Relaxed structures: Zn0.125Cd0.875Se/Zn0.3125Cd0.6875S0.5625Se0.1875Te0.25 on MgSe(001)

Each layer is strained to the substrate's lattice, and an alloy is one quasirandom cell.

Bulk Zn0.125Cd0.875Se, strained in its (001) plane (14 Cd, 16 Se and 2 Zn atoms), relaxed in r2SCAN+rVV10:
32
Lattice="8.3919 0 0 0 8.3919 0 0 0 12.458" pbc="T T T"
Cd 4.226 0.017 0.826
Zn 8.37 0.017 0.822
Cd 4.229 4.181 0.816
Cd 8.362 4.183 0.803
Se 1.99 0.003 2.231
Se 6.406 0.109 2.335
Se 2.099 4.198 2.336
Se 6.297 4.087 2.441
Zn 6.319 2.072 3.846
Cd 6.309 6.323 3.847
Cd 2.088 2.069 3.869
Cd 2.081 6.328 3.858
Se 4.317 2.083 5.303
Se 8.281 2.097 5.332
Se 4.196 6.297 5.419
Se 8.39 6.293 5.447
Cd 4.211 0.03 6.964
Cd 8.374 0.033 6.97
Cd 4.213 4.157 6.968
Cd 8.375 4.161 6.977
Se 2.095 0.008 8.537
Se 6.293 0.001 8.565
Se 2.091 4.189 8.564
Se 6.301 4.194 8.593
Cd 2.062 2.083 10.153
Cd 6.326 2.081 10.162
Cd 2.06 6.312 10.16
Cd 6.321 6.311 10.165
Se 4.193 2.098 11.684
Se 4.198 6.295 11.712
Se 8.39 1.984 11.798
Se 8.377 6.41 11.824

Bulk Zn0.3125Cd0.6875S0.5625Se0.1875Te0.25, strained in its (001) plane (11 Cd, 9 S, 3 Se, 4 Te and 5 Zn atoms), relaxed in r2SCAN+rVV10:
32
Lattice="8.3919 0 0 0 8.3919 0 0 0 11.8057" pbc="T T T"
Cd 4.389 4.193 0.666
Cd 8.197 4.267 0.777
Cd 4.227 0.016 0.905
Zn 8.335 8.372 0.958
S 1.989 0.127 2.177
Te 2.134 4.101 2.247
S 6.38 0.002 2.314
S 6.245 4.189 2.404
Zn 6.211 6.318 3.529
Zn 6.259 2.067 3.583
Cd 2.199 6.48 3.649
Zn 2.127 1.922 3.668
S 4.216 1.985 4.837
S 4.357 6.376 4.946
Se 8.368 2.101 4.974
Te 8.273 6.256 5.121
Cd 4.21 4.16 6.208
Cd 4.289 0.016 6.494
Zn 8.387 4.034 6.466
Cd 8.342 0.123 6.736
Te 2.068 4.198 8.031
Te 6.326 4.176 8.047
Se 2.18 0.001 8.116
S 6.237 8.384 8.11
Cd 6.243 1.943 9.673
Cd 6.33 6.435 9.712
Cd 2.124 2.035 9.788
Cd 2.055 6.372 9.823
S 4.236 2.032 11.178
S 4.236 6.365 11.173
Se 8.327 1.949 11.275
S 8.343 6.491 11.308

A superlattice of the two layers (35 Cd, 14 S, 28 Se, 6 Te and 13 Zn atoms), relaxed in r2SCAN:
96
Lattice="8.3919 0 0 0 8.3919 0 0 0 36.3871" pbc="T T T"
Cd 4.271 4.103 0.504
Cd 4.301 0.033 0.653
Zn 8.325 0.13 0.845
Cd 8.363 3.998 0.797
Se 2.053 0.037 2.105
Se 2.201 4.162 2.173
Se 6.362 0.146 2.327
Se 6.222 4.03 2.341
Cd 2.108 6.314 3.7
Cd 6.297 6.281 3.74
Cd 2.136 2.079 3.791
Zn 6.271 2.089 3.845
Se 4.301 2.088 5.318
Se 8.304 2.106 5.254
Se 0.021 6.29 5.321
Se 4.188 6.296 5.339
Cd 8.382 0.02 6.89
Cd 4.215 4.192 6.945
Cd 8.385 4.18 6.906
Cd 4.215 8.39 6.941
Se 2.088 0.01 8.509
Se 6.314 0.003 8.536
Se 2.085 4.206 8.53
Se 6.319 4.209 8.556
Cd 2.076 2.099 10.127
Cd 6.321 2.095 10.145
Cd 2.073 6.316 10.147
Cd 6.317 6.315 10.16
Se 4.193 2.142 11.702
Se 4.197 6.281 11.732
Se 0.01 2.015 11.784
Se 8.388 6.409 11.813
Zn 0.002 0.03 13.247
Cd 4.19 0.031 13.278
Cd 8.382 4.199 13.288
Cd 4.226 4.195 13.368
Se 1.97 0.008 14.722
Se 6.418 0.114 14.729
Se 2.076 4.228 14.902
Se 6.339 4.115 14.971
Zn 6.365 2.018 16.289
Cd 6.358 6.405 16.334
Cd 2.007 2.06 16.403
Cd 2.023 6.373 16.438
Se 4.34 2.024 17.677
Se 8.218 1.963 17.915
Se 4.229 6.38 17.891
Se 8.343 6.466 18.086
Cd 4.415 4.132 19.242
Cd 8.179 4.17 19.392
Cd 4.246 0.098 19.492
Zn 8.315 0.075 19.551
S 1.988 0.193 20.772
Te 2.149 4.079 20.834
S 6.377 0.044 20.947
S 6.234 4.176 21.038
Zn 6.206 6.326 22.158
Cd 2.189 6.494 22.199
Zn 2.13 1.951 22.328
Zn 6.255 2.08 22.256
S 4.213 1.996 23.519
Se 8.371 2.11 23.648
S 4.332 6.391 23.563
Te 8.286 6.265 23.741
Cd 4.205 4.19 24.876
Zn 8.388 4.059 25.132
Cd 4.283 0.006 25.167
Cd 8.339 0.111 25.403
Te 2.064 4.198 26.713
Te 6.326 4.181 26.723
Se 2.174 8.389 26.809
S 6.235 8.382 26.802
Cd 6.241 1.95 28.376
Cd 6.319 6.428 28.419
Cd 2.121 2.037 28.487
Cd 2.052 6.363 28.522
S 4.231 2.044 29.9
S 4.227 6.33 29.895
Se 8.327 1.93 30.001
S 8.341 6.469 30.024
Cd 4.365 4.183 31.264
Cd 8.198 4.251 31.319
Cd 4.209 0.001 31.413
Zn 8.339 8.341 31.503
S 1.998 0.078 32.745
S 6.357 8.361 32.843
Te 2.104 4.093 32.853
S 6.261 4.174 32.979
Zn 6.265 2.021 34.139
Zn 6.206 6.31 34.113
Zn 2.123 1.886 34.238
Cd 2.195 6.461 34.295
S 4.227 2 35.397
Se 8.36 1.93 35.548
S 4.377 6.319 35.582
Te 8.238 6.373 35.759
